Relaxed crystal structures

Sr2FeMoO6 (Fm-3m), relaxed in PBE:
{"group": "Fm-3m", "cell": {"a": 7.96}, "sites": [["Sr", "8c", 0.25, 0.25, 0.25], ["Fe", "4a", 0, 0, 0], ["Mo", "4b", 0.5, 0.5, 0.5], ["O", "24e", 0.256, 0, 0]]}

Sr2MgMoO6 (I4/m), relaxed in PBE:
{"group": "I4/m", "cell": {"a": 5.606, "c": 8.034}, "sites": [["Sr", "4d", 0, 0.5, 0.25], ["Mg", "2a", 0, 0, 0], ["Mo", "2b", 0, 0, 0.5], ["O", "4e", 0, 0, 0.2594], ["O", "8h", 0.2992, 0.2207, 0]]}

Sr2CaMoO6 (P21/c), relaxed in PBE:
{"group": "P2_1/n", "cell": {"a": 5.783, "b": 5.926, "c": 8.237, "beta": 89.78}, "sites": [["Mo", "2a", 0, 0, 0], ["Ca", "2d", 0, 0, 0.5], ["Sr", "4e", 0.5104, 0.9545, 0.2483], ["O", "4e", 0.085, 0.0293, 0.2262], ["O", "4e", 0.731, 0.1863, 0.0408], ["O", "4e", 0.1822, 0.2676, 0.9503]]}

Sr2MoO5 (C2/m), relaxed in PBE:
{"group": "C2/m", "cell": {"a": 12.667, "b": 6.392, "c": 7.186, "beta": 93.3}, "sites": [["Sr", "4i", 0.1326, 0, 0.0918], ["Sr", "4i", 0.4458, 0, 0.2238], ["Mo", "4i", 0.2418, 0, 0.6517], ["O", "4i", 0.153, 0, 0.4554], ["O", "4i", 0.3757, 0, 0.5849], ["O", "8j", 0.2154, 0.2218, 0.7948], ["O", "4g", 0, 0.2524, 0]]}

Pb2MoO5 (C2/m), no spin, relaxed in PBE:
{"group": "C2/m", "cell": {"a": 14.399, "b": 5.944, "c": 7.518, "beta": 112.03}, "sites": [["Pb", "4i", 0.1346, 0, 0.1038], ["Pb", "4i", 0.511, 0, 0.2494], ["Mo", "4i", 0.1729, 0, 0.6553], ["O", "4i", 0.1016, 0, 0.4011], ["O", "4i", 0.3036, 0, 0.7024], ["O", "8j", 0.1445, 0.239, 0.7668], ["O", "4g", 0, 0.2523, 0]]}
